Relaxed surfaces of Bi2Mg4O9 (P-3c1)

Miller indices refer to the conventional cell with roughly a = 5.4 Å, c = 14.4 Å. A slab's termination, or an adsorbate's site, needn't be the most stable one. Unless it was free, the lattice is the bulk crystal's, which may come from another functional.

A (10-10) slab (12 Bi, 24 Mg and 54 O atoms), relaxed in r2SCAN+rVV10:
90
Lattice="5.2741 0 0 0 14.1763 0 0 0 26.9842" pbc="T T F"
O 3.597 5.931 7.237
O 1.677 13.019 7.237
O 4.032 1.297 7.32
O 1.242 8.385 7.32
O 1.942 3.434 7.559
Mg 5.24 6.867 7.638
O 3.332 10.522 7.559
Mg 0.035 13.955 7.638
Mg 0.141 2.709 7.68
Mg 5.134 9.797 7.68
O 0.895 1.164 8.804
Bi 2.733 5.069 8.823
O 4.379 8.252 8.804
Bi 2.541 12.157 8.823
Bi 2.793 1.956 8.869
Bi 2.481 9.044 8.869
O 4.303 3.558 8.99
O 0.971 10.646 8.99
O 0.846 5.885 9.062
O 4.428 12.974 9.062
O 1.93 3.536 10.23
O 3.344 10.624 10.23
Mg 0.05 0.218 10.498
Mg 0.086 4.449 10.478
O 3.711 5.89 10.464
Mg 5.224 7.306 10.498
Mg 5.188 11.537 10.478
O 1.563 12.979 10.464
O 3.527 1.177 10.609
O 1.747 8.265 10.609
O 0.828 5.908 11.815
O 4.446 12.996 11.815
O 1.095 1.193 11.927
Mg 2.663 2.674 11.938
O 4.179 8.281 11.927
Mg 2.611 9.762 11.938
Mg 2.64 6.83 11.954
Mg 2.634 13.918 11.954
O 4.524 3.544 12.134
O 0.75 10.632 12.134
O 3.418 1.181 13.345
O 1.856 8.269 13.345
Bi 0.018 1.994 13.474
O 1.594 3.544 13.492
Bi 0.018 5.095 13.51
Bi 5.256 9.082 13.474
O 3.681 10.632 13.492
Bi 5.256 12.183 13.51
O 3.418 5.907 13.639
O 1.856 12.995 13.639
O 4.524 3.544 14.85
O 0.75 10.632 14.85
Mg 2.64 0.259 15.03
Mg 2.663 4.414 15.047
Mg 2.634 7.347 15.03
Mg 2.611 11.502 15.047
O 1.095 5.896 15.057
O 4.179 12.984 15.057
O 0.828 1.181 15.169
O 4.446 8.269 15.169
O 3.527 5.912 16.375
O 1.747 13 16.375
O 3.711 1.198 16.52
Mg 0.086 2.639 16.506
Mg 0.05 6.87 16.486
O 1.563 8.286 16.52
Mg 5.188 9.727 16.506
Mg 5.224 13.958 16.486
O 1.93 3.552 16.754
O 3.344 10.64 16.754
O 0.846 1.203 17.923
O 4.428 8.291 17.923
O 4.303 3.53 17.994
O 0.971 10.618 17.994
Bi 2.793 5.133 18.115
Bi 2.481 12.221 18.115
Bi 2.733 2.019 18.161
O 0.895 5.924 18.18
Bi 2.541 9.108 18.161
O 4.379 13.013 18.18
Mg 5.24 0.221 19.347
Mg 0.141 4.38 19.304
Mg 0.035 7.309 19.347
Mg 5.134 11.468 19.304
O 1.942 3.654 19.426
O 3.332 10.742 19.426
O 3.597 1.157 19.747
O 4.032 5.791 19.664
O 1.677 8.245 19.747
O 1.242 12.879 19.664
